Relaxed structures: R-3c Ga2O3(0001) on Fm-3m Rb2Se(111)

4 cells of Ga2O3(0001) on 3 of Rb2Se(111), with [1-210] along [1-21]; the film is strained by −1.8% and −1.8% in the plane and +1.4% along its normal. The learned potential PET-MAD placed the film on the substrate, for up to three pairs of terminations. DFT then relaxed up to 6 Å on each side of the interface, with the rest of the substrate held and the rest of the film rigid, and the same atoms of each slab alone.

The interface (64 Ga, 96 O, 24 Rb and 12 Se atoms), relaxed in r2SCAN+rVV10:
196
Lattice="0 9.789 0 -8.4775 -4.8945 0 0 0 48" pbc="T T F"
Rb -2.828 -1.625 7.021
Rb -5.654 3.27 7.021
Rb -0.003 3.27 7.021
Se -5.654 0.01 8.193
Se -0.003 0.01 8.193
Se -2.828 4.905 8.193
Rb -5.651 -3.257 9.4
Rb -2.825 1.638 9.4
Rb 0.001 6.532 9.4
Rb -5.652 0 11.696
Rb 0 0 11.696
Rb -2.826 4.894 11.696
Se -5.652 -3.263 12.849
Se -2.826 1.631 12.849
Se 0 6.526 12.849
Rb -2.826 -1.631 14.003
Rb -5.652 3.263 14.003
Rb 0 3.263 14.003
Rb -5.652 -3.263 16.31
Rb -2.826 1.631 16.31
Rb 0 6.526 16.31
Se -2.826 -1.631 17.464
Se -5.652 3.263 17.464
Se 0 3.263 17.464
Rb -5.652 0 18.618
Rb 0 0 18.618
Rb -2.826 4.894 18.618
Rb -8.253 -1.763 21.049
Rb -5.647 3.521 21.067
Rb -3.044 8.026 21.05
Se -5.652 0.403 21.906
Se -2.467 4.692 21.906
Se -0.348 9.58 21.906
Rb -8.473 1.629 22.633
Rb -2.823 1.629 22.614
Rb -5.649 -3.255 22.769
Ga -1.307 -0.75 24.277
Ga -5.639 1.503 24.278
Ga -1.52 4.129 24.277
O -2.87 -1.599 24.748
O -0.004 3.199 24.748
O -5.593 3.282 24.747
O -7.134 -4.075 24.918
O -5.606 -1.575 24.92
O -4.144 0.735 24.909
O -7.188 0.85 24.918
O -1.389 0.929 24.909
O -8.444 3.131 24.917
O -2.934 3.219 24.909
O -4.205 5.64 24.918
O -1.313 5.797 24.917
Ga -7.125 -0.806 25.725
Ga -7.042 4.013 25.723
Ga -5.648 6.522 25.668
Ga -2.779 6.57 25.724
Ga -2.822 1.628 25.903
Ga -4.242 -0.772 26.075
Ga -0.035 1.597 26.074
Ga -4.19 4.057 26.074
Ga -8.474 1.628 26.19
O -7.02 -2.417 27.061
O -5.699 4.91 27.06
O -4.226 7.285 27.061
O -8.348 -0.081 27.159
O -5.76 -0.073 27.173
O -2.873 0.105 27.186
O -1.478 2.345 27.185
O -4.115 2.433 27.185
O -7.057 2.592 27.158
O -8.358 4.829 27.172
O -2.827 5.022 27.172
O -1.54 7.267 27.158
Ga -1.424 -0.809 27.997
Ga -5.631 1.636 27.997
Ga -1.411 4.057 27.997
Ga -5.648 6.522 28.203
Ga -7.056 -0.765 28.55
Ga -7.111 4.052 28.549
Ga -2.777 6.491 28.549
Ga -2.822 1.628 28.62
O -5.679 -1.765 29.446
O -6.932 0.905 29.439
O -5.656 3.151 29.41
O -0.086 3.321 29.411
O -1.394 5.548 29.439
O -6.933 5.745 29.446
O -4.333 5.798 29.446
O -2.725 8.201 29.411
O -0.142 8.219 29.439
O -1.417 0.661 29.452
O -4.362 0.894 29.452
O -2.688 3.328 29.452
Ga -8.474 -3.267 30.285
Ga -4.235 -0.82 30.285
Ga -8.474 1.628 30.285
Ga -4.235 4.075 30.285
Ga -5.648 1.628 30.85
Ga -1.409 4.075 30.85
Ga -5.648 6.522 30.85
Ga -1.409 8.97 30.85
O -8.473 -4.754 31.701
O -7.186 -2.522 31.701
O -4.235 -2.307 31.701
O -5.524 -0.076 31.702
O -2.947 -0.074 31.701
O -8.473 0.14 31.701
O -7.186 2.373 31.701
O -1.286 2.372 31.702
O -4.235 2.588 31.701
O -5.524 4.819 31.702
O -2.947 4.82 31.701
O -1.286 7.266 31.702
Ga -7.061 -0.819 32.554
Ga -2.822 1.628 32.554
Ga -7.061 4.075 32.554
Ga -2.822 6.523 32.554
Ga -8.474 -3.266 33.118
Ga -4.235 -0.819 33.118
Ga -8.474 1.628 33.118
Ga -4.235 4.076 33.118
O -8.348 -1.563 33.971
O -5.772 -1.563 33.971
O -7.061 0.669 33.97
O -4.11 0.884 33.971
O -1.533 0.885 33.971
O -2.822 3.116 33.97
O -8.348 3.332 33.971
O -5.772 3.332 33.971
O -7.061 5.563 33.97
O -4.11 5.779 33.971
O -1.533 5.779 33.971
O -2.822 8.01 33.97
Ga -5.648 1.628 34.823
Ga -1.409 4.075 34.823
Ga -5.648 6.522 34.823
Ga -1.409 8.97 34.823
Ga -7.061 -0.819 35.387
Ga -2.822 1.628 35.387
Ga -7.061 4.075 35.387
Ga -2.822 6.522 35.387
O -6.937 -2.523 36.239
O -2.698 -0.076 36.239
O -5.648 0.14 36.238
O -6.937 2.372 36.239
O -4.36 2.373 36.238
O -1.409 2.588 36.238
O -2.698 4.819 36.239
O -0.121 4.82 36.238
O -5.648 5.035 36.238
O -4.36 7.267 36.238
O -1.409 7.482 36.238
O -0.121 9.714 36.238
Ga -8.474 -3.266 37.095
Ga -4.236 -0.819 37.095
Ga -8.474 1.629 37.095
Ga -4.236 4.076 37.095
Ga -5.648 1.629 37.643
Ga -1.409 4.076 37.643
Ga -5.648 6.523 37.643
Ga -1.409 8.97 37.643
O -7.165 -4.033 38.515
O -8.464 -1.751 38.514
O -5.551 -1.569 38.516
O -2.927 -1.586 38.515
O -4.225 0.696 38.514
O -7.165 0.862 38.515
O -1.312 0.878 38.516
O -8.464 3.143 38.514
O -5.551 3.326 38.516
O -2.927 3.309 38.515
O -4.225 5.591 38.514
O -1.312 5.773 38.516
Ga -7.061 -0.819 39.529
Ga -2.822 1.628 39.529
Ga -7.061 4.076 39.529
Ga -2.822 6.523 39.529
Ga -8.473 -3.265 39.865
Ga -4.234 -0.818 39.865
Ga -8.473 1.629 39.865
Ga -4.234 4.076 39.865
O -7.134 -2.336 40.794
O -5.71 -0.123 40.793
O -8.339 0.004 40.794
O -2.895 0.111 40.794
O -1.472 2.325 40.793
O -4.1 2.451 40.794
O -7.134 2.558 40.794
O -5.71 4.772 40.793
O -8.339 4.899 40.794
O -2.895 5.006 40.794
O -1.472 7.219 40.793
O -4.1 7.346 40.794
Ga -5.648 1.629 40.972
Ga -1.409 4.076 40.972
Ga -5.648 6.523 40.972
Ga -1.409 8.971 40.972

The strained slab of R-3c Ga2O3(0001) alone (64 Ga and 96 O atoms), relaxed in r2SCAN+rVV10:
160
Lattice="0 9.789 0 -8.4775 -4.8945 0 0 0 30.24" pbc="T T F"
Ga -5.649 1.628 7.025
Ga -1.41 4.075 7.025
Ga -5.648 6.522 7.025
Ga -1.409 8.97 7.025
O -7.197 -4.091 7.167
O -8.399 -1.749 7.167
O -2.958 -1.643 7.167
O -5.588 -1.513 7.167
O -4.16 0.699 7.167
O -7.197 0.804 7.167
O -1.349 0.934 7.167
O -8.399 3.146 7.167
O -2.958 3.251 7.167
O -5.588 3.381 7.167
O -4.16 5.593 7.167
O -1.349 5.829 7.167
Ga -7.061 -0.819 8.096
Ga -2.822 1.628 8.096
Ga -7.061 4.075 8.096
Ga -2.823 6.522 8.096
Ga -8.474 -3.267 8.431
Ga -4.235 -0.82 8.431
Ga -8.474 1.628 8.431
Ga -4.236 4.075 8.431
O -7.068 -2.337 9.442
O -8.373 -0.054 9.442
O -5.743 -0.067 9.442
O -2.83 0.11 9.442
O -4.134 2.392 9.442
O -1.504 2.381 9.442
O -7.069 2.557 9.442
O -8.373 4.84 9.442
O -5.743 4.828 9.442
O -2.83 5.004 9.442
O -4.134 7.288 9.442
O -1.505 7.276 9.442
Ga -5.649 1.628 10.327
Ga -1.41 4.075 10.326
Ga -5.649 6.522 10.327
Ga -1.41 8.97 10.326
Ga -7.062 -0.819 10.86
Ga -2.823 1.628 10.86
Ga -7.062 4.075 10.86
Ga -2.823 6.523 10.86
O -5.655 -1.775 11.72
O -1.416 0.672 11.72
O -6.938 0.877 11.72
O -4.354 0.887 11.72
O -5.655 3.119 11.72
O -2.699 3.325 11.72
O -0.116 3.335 11.72
O -1.416 5.567 11.72
O -6.938 5.771 11.72
O -4.354 5.782 11.72
O -2.699 8.219 11.72
O -0.116 8.229 11.72
Ga -8.475 -3.267 12.567
Ga -4.236 -0.819 12.567
Ga -8.475 1.628 12.567
Ga -4.236 4.075 12.567
Ga -5.649 1.628 13.132
Ga -1.41 4.075 13.132
Ga -5.649 6.523 13.132
Ga -1.41 8.97 13.132
O -8.475 -4.754 13.982
O -7.187 -2.522 13.982
O -4.236 -2.307 13.982
O -5.525 -0.075 13.983
O -2.948 -0.074 13.982
O -8.475 0.141 13.982
O -7.187 2.373 13.982
O -1.287 2.372 13.983
O -4.236 2.588 13.982
O -5.525 4.819 13.983
O -2.948 4.82 13.982
O -1.287 7.266 13.983
Ga -7.062 -0.819 14.836
Ga -2.823 1.628 14.836
Ga -7.062 4.076 14.836
Ga -2.823 6.523 14.836
Ga -8.475 -3.266 15.4
Ga -4.236 -0.819 15.4
Ga -8.475 1.629 15.4
Ga -4.236 4.076 15.4
O -8.35 -1.563 16.252
O -5.773 -1.562 16.252
O -7.062 0.669 16.252
O -4.111 0.884 16.252
O -1.534 0.885 16.252
O -2.824 3.116 16.252
O -8.35 3.332 16.252
O -5.773 3.332 16.252
O -7.062 5.563 16.252
O -4.111 5.779 16.252
O -1.534 5.779 16.252
O -2.824 8.01 16.252
Ga -5.649 1.628 17.104
Ga -1.411 4.075 17.104
Ga -5.649 6.523 17.104
Ga -1.411 8.97 17.104
Ga -7.062 -0.819 17.669
Ga -2.823 1.628 17.669
Ga -7.062 4.075 17.669
Ga -2.823 6.522 17.669
O -6.938 -2.523 18.521
O -2.7 -0.075 18.521
O -5.649 0.141 18.52
O -6.938 2.372 18.521
O -4.361 2.373 18.52
O -1.41 2.588 18.52
O -2.7 4.819 18.521
O -0.122 4.82 18.52
O -5.649 5.035 18.52
O -4.361 7.267 18.52
O -1.41 7.482 18.52
O -0.122 9.715 18.52
Ga -8.475 -3.266 19.376
Ga -4.237 -0.818 19.376
Ga -8.475 1.629 19.376
Ga -4.237 4.076 19.376
Ga -5.649 1.629 19.925
Ga -1.41 4.076 19.925
Ga -5.649 6.523 19.925
Ga -1.41 8.971 19.925
O -7.167 -4.033 20.796
O -8.465 -1.751 20.796
O -5.552 -1.569 20.798
O -2.928 -1.585 20.796
O -4.226 0.696 20.796
O -7.167 0.862 20.796
O -1.314 0.878 20.798
O -8.465 3.144 20.796
O -5.552 3.326 20.798
O -2.928 3.309 20.796
O -4.226 5.591 20.796
O -1.314 5.773 20.798
Ga -7.062 -0.819 21.811
Ga -2.824 1.629 21.811
Ga -7.062 4.076 21.811
Ga -2.824 6.523 21.811
Ga -8.474 -3.265 22.147
Ga -4.235 -0.818 22.147
Ga -8.474 1.629 22.147
Ga -4.235 4.077 22.147
O -7.135 -2.336 23.076
O -5.712 -0.122 23.075
O -8.34 0.004 23.076
O -2.896 0.111 23.076
O -1.473 2.325 23.075
O -4.101 2.452 23.076
O -7.135 2.558 23.076
O -5.712 4.772 23.075
O -8.34 4.899 23.076
O -2.896 5.006 23.076
O -1.473 7.219 23.075
O -4.101 7.346 23.076
Ga -5.649 1.629 23.254
Ga -1.41 4.076 23.254
Ga -5.649 6.524 23.254
Ga -1.41 8.971 23.254
